Relaxed surfaces of CaUPt2Ge2 (Pmn21)

Miller indices refer to the conventional cell with roughly a = 4.4 Å, b = 7.2 Å, c = 7.6 Å. A slab's termination, or an adsorbate's site, needn't be the most stable one. Unless it was free, the lattice is the bulk crystal's, which may come from another functional.

A (011) slab (8 Ca, 16 Ge, 16 Pt and 8 U atoms), relaxed in r2SCAN with the first 24 atoms held:
48
Lattice="8.8765 0 0 0.0262 10.3375 0 0 0 23.6419" pbc="T T F"
Ge 2.243 7.679 9.802
Ge 6.681 7.679 9.802
Pt 0.016 2.455 9.927
Pt 4.454 2.455 9.927
Ge 2.236 3.457 10.668
Ge 6.674 3.457 10.668
U 0.022 5.533 10.704
U 4.46 5.533 10.704
U 2.228 0.302 10.769
U 6.666 0.302 10.769
Pt 0.021 8.558 10.751
Pt 4.46 8.558 10.751
Ca 0.019 2.627 12.873
Ca 4.457 2.627 12.873
Pt 2.248 4.794 12.895
Pt 6.686 4.794 12.895
Ca 2.251 7.744 12.927
Ca 6.689 7.744 12.927
Ge 0.037 9.84 12.956
Ge 4.475 9.84 12.956
Pt 2.227 0.492 13.789
Pt 6.666 0.492 13.789
Ge 0.03 5.582 13.86
Ge 4.468 5.582 13.86
Ca 2.235 2.441 7.641
Ca 6.673 2.441 7.641
Ca 0.03 7.543 7.689
Ca 4.469 7.543 7.689
Ge 0.019 4.401 7.877
Ge 4.457 4.401 7.877
Pt 2.259 9.712 8.138
Pt 6.697 9.712 8.138
Ge 0.013 0.308 8.478
Ge 4.451 0.308 8.478
Pt 2.242 5.409 8.662
Pt 6.68 5.409 8.662
Pt 0.037 7.729 15.261
Pt 4.476 7.729 15.261
Ge 2.237 2.523 15.493
Ge 6.675 2.523 15.493
Pt 0.016 3.661 15.587
Pt 4.455 3.661 15.587
U 0.02 0.437 15.788
U 4.459 0.437 15.788
U 2.245 5.66 15.892
U 6.684 5.66 15.892
Ge 2.26 8.772 15.895
Ge 6.698 8.772 15.895

A (120) slab (16 Ca, 32 Ge, 32 Pt and 16 U atoms), relaxed in r2SCAN with the first 44 atoms held:
96
Lattice="13.6085 0 0 5.4173 12.5209 0 0 0 25.643" pbc="T T F"
Pt 11.088 3.541 10.536
Pt 6.992 9.801 10.536
Ca 8.005 3.407 10.77
U 13.097 6.032 10.776
Ca 17.518 9.667 10.77
U 9.001 12.293 10.776
Ge 6.657 0.679 11.049
Ge 16.17 6.939 11.049
Ge 10.08 5.874 11.07
Ge 5.985 12.134 11.07
Ge 10.243 1.501 11.803
Ge 2.751 2.584 11.822
Ge 6.147 7.761 11.803
Ge 12.264 8.845 11.822
Ca 13.327 2.428 12.102
U 4.802 5.048 12.096
Ca 9.232 8.688 12.102
U 14.315 11.309 12.096
Pt 7.877 5.901 12.342
Pt 17.389 12.161 12.342
Pt 15.396 4.881 12.372
Pt 11.3 11.141 12.372
Pt 2.061 0.581 13.271
Pt 8.201 1.634 13.316
Pt 11.574 6.841 13.271
Pt 4.106 7.895 13.316
Ca 5.119 1.5 13.55
U 10.211 4.126 13.557
Ca 14.632 7.76 13.55
U 6.115 10.386 13.557
Ge 13.283 5.032 13.829
Ge 9.188 11.293 13.829
Ge 7.194 3.967 13.851
Ge 16.707 10.227 13.851
Ge 13.473 0.677 14.603
Ge 3.261 5.855 14.583
Ge 9.377 6.938 14.603
Ge 12.774 12.115 14.583
Ca 10.441 0.521 14.883
U 1.916 3.141 14.877
Ca 6.345 6.781 14.883
U 11.429 9.402 14.877
Pt 4.99 3.994 15.122
Pt 14.503 10.254 15.122
Ca 10.865 5.194 7.915
Ca 6.77 11.455 7.915
U 6.379 1.783 8.098
Pt 7.887 4.235 8.084
U 15.892 8.043 8.098
Pt 17.4 10.496 8.084
Ge 3.389 1.648 8.178
Ge 9.625 2.493 8.241
Pt 13.796 5.595 8.206
Ge 12.902 7.908 8.178
Ge 5.529 8.754 8.241
Pt 9.7 11.855 8.206
Ge 13.197 3.282 8.934
Ge 9.101 9.543 8.934
Ge 5.603 4.579 9.024
Ge 15.116 10.839 9.024
Ca 2.576 4.283 9.236
Ca 12.089 10.543 9.236
U 11.749 0.691 9.312
U 7.653 6.951 9.312
Pt 1.272 1.475 9.515
Pt 10.784 7.735 9.515
Pt 8.683 0.518 9.568
Pt 4.587 6.778 9.568
Pt 4.951 2.513 10.517
Pt 14.464 8.774 10.517
Pt 12.481 2.98 15.123
Pt 8.385 9.24 15.123
Pt 8.724 5.013 16.087
Pt 14.878 5.946 16.133
Pt 18.237 11.274 16.087
Pt 10.783 12.207 16.133
U 7.339 2.258 16.341
U 16.852 8.519 16.341
Ca 11.798 5.873 16.408
Ca 7.703 12.134 16.408
Ge 10.338 3.208 16.637
Ge 6.242 9.469 16.637
Ge 4.39 1.954 16.729
Ge 13.903 8.215 16.729
Ge 6.533 4.93 17.396
Ge 16.046 11.191 17.396
Pt 2.023 2.323 17.45
Ge 13.879 4.075 17.476
Pt 11.536 8.583 17.45
Ge 9.783 10.335 17.476
Pt 9.736 0.968 17.564
U 12.581 1.37 17.553
Pt 5.64 7.229 17.564
U 8.485 7.631 17.553
Ca 3.568 4.869 17.733
Ca 13.081 11.129 17.733

A (010) slab (8 Ca, 16 Ge, 16 Pt and 8 U atoms, net moment 0.3 μB), relaxed in r2SCAN with the first 20 atoms held:
48
Lattice="8.6852 0 0 -4.176 7.6458 0 0 0 29.6883" pbc="T T F"
Ge 0.57 2.243 12.71
Ge 2.824 6.066 12.71
Pt 2.81 3.501 12.79
Pt -3.62 7.324 12.79
Pt -1.532 3.501 13.421
Pt 0.722 7.324 13.421
Ge 4.912 2.243 13.501
Ge -1.518 6.066 13.501
U 7.327 0.807 14.844
U 0.896 4.629 14.844
Ca 2.464 1.117 14.926
Ca 4.718 4.94 14.926
Ge -1.544 3.498 16.251
Ge 0.711 7.321 16.251
Pt 4.95 2.215 16.406
Pt -1.481 6.038 16.406
Pt 0.607 2.215 16.94
Pt 2.862 6.038 16.94
Ge 2.799 3.498 17.094
Ge -3.632 7.321 17.094
Ca 2.538 1.019 7.882
Ca 4.834 4.924 7.889
U 7.219 0.877 7.989
Ge -1.433 3.592 9.076
Ge 0.693 7.171 9.054
Pt 4.934 2.236 9.264
Pt -1.567 6.1 9.44
Pt 0.589 2.18 9.764
Ge 2.734 3.535 9.828
Pt 2.889 6.069 9.781
Ge -3.665 7.341 10.004
Ca 0.411 4.916 11.193
Ca 6.778 1.13 11.335
U 3.002 0.839 11.357
U 5.221 4.597 11.359
Ca 0.391 4.943 18.364
Ca 6.834 1.095 18.508
U 3 0.845 18.565
U 5.208 4.611 18.583
Pt -3.585 7.311 19.715
Pt 2.767 3.53 19.894
Ge 0.551 2.188 20.001
Ge 2.877 6.124 20.06
Pt -1.564 3.587 20.398
Pt 0.624 7.319 20.407
Ge 4.913 2.249 20.534
Ge -1.611 6.123 20.652
U 0.803 4.682 21.691

A (021) slab (16 Ca, 32 Ge, 32 Pt and 16 U atoms), relaxed in r2SCAN with the first 36 atoms held:
96
Lattice="8.8765 0 0 -4.3859 16.576 0 0 0 28.2964" pbc="T T F"
Ca 0.019 4.028 12.202
Ca 4.457 4.028 12.202
Ge 0.03 7.144 12.22
Ge 4.468 7.144 12.22
U 0.048 12.866 12.456
U 4.486 12.866 12.456
Pt 0.042 9.7 12.676
Pt 4.48 9.7 12.676
Ge -2.176 10.883 13.069
Ge 2.262 10.883 13.069
Ge 0.011 1.085 13.254
Ge 4.449 1.085 13.254
Pt 2.227 2.285 13.737
Pt 6.666 2.285 13.737
Ca -2.161 15.661 13.879
Ca 2.277 15.661 13.879
Ge 2.243 4.802 14.15
Ge 6.681 4.802 14.15
U 2.254 7.916 14.147
U 6.692 7.916 14.147
Pt 0.021 5.933 14.778
Pt 4.46 5.933 14.778
Pt -2.164 12.847 14.768
Pt 2.274 12.847 14.768
Ca 0.045 10.781 15.422
Ca 4.483 10.781 15.422
Ge 0.056 13.896 15.44
Ge 4.494 13.896 15.44
U 0.022 3.043 15.675
U 4.46 3.043 15.675
Pt 0.068 16.453 15.896
Pt 4.506 16.453 15.896
Ge 2.236 1.06 16.288
Ge 6.674 1.06 16.288
Ge 0.037 7.838 16.474
Ge 4.475 7.838 16.474
Ge 2.247 7.798 7.884
Ge 6.685 7.798 7.884
Pt 0.024 8.761 8.523
Pt 4.462 8.761 8.523
Ge 0.016 0.453 8.701
Ge 4.455 0.453 8.701
Pt -2.151 16.019 8.772
Pt 2.288 16.019 8.772
Ca 0.062 13.847 8.929
Ca 4.501 13.847 8.929
U 0.026 6.106 9.305
U 4.464 6.106 9.305
Pt 0.026 2.795 9.627
Pt 4.465 2.795 9.627
Ge 2.247 4.129 9.698
Ge 6.686 4.129 9.698
Ge 0.039 10.884 9.962
Ge 4.477 10.884 9.962
Pt -2.172 12.103 10.569
Pt 2.266 12.103 10.569
Ca -2.186 8.963 10.678
Ca 2.252 8.963 10.678
U 2.235 1.21 10.88
U 6.674 1.21 10.88
Ge -2.162 14.62 10.905
Ge 2.276 14.62 10.905
Pt 2.245 6.083 11.537
Pt 6.683 6.083 11.537
Pt 0.053 15.715 11.643
Pt 4.491 15.715 11.643
Pt -2.182 9.032 16.927
Pt 2.257 9.032 16.927
Ca 2.252 5.885 17.09
Ca 6.69 5.885 17.09
U -2.157 14.646 17.305
U 2.281 14.646 17.305
Ge -2.169 11.54 17.421
Ge 2.269 11.54 17.421
Pt 2.25 3.096 17.857
Pt 6.688 3.096 17.857
Pt 0.042 12.633 18.193
Pt 4.481 12.633 18.193
Ge 0.034 4.038 18.682
Ge 4.472 4.038 18.682
Ca 0.014 1.019 18.805
Ca 4.453 1.019 18.805
U 0.063 9.69 18.817
U 4.501 9.69 18.817
Pt 0.036 6.622 19.257
Pt 4.475 6.622 19.257
Ge 2.26 7.888 19.594
Ge 6.698 7.888 19.594
Ge 0.057 14.655 19.774
Ge 4.495 14.655 19.774
Pt -2.161 15.567 19.874
Pt 2.277 15.567 19.874
Ca -2.172 12.621 20.325
Ca 2.266 12.621 20.325
U 2.254 4.971 20.36
U 6.693 4.971 20.36
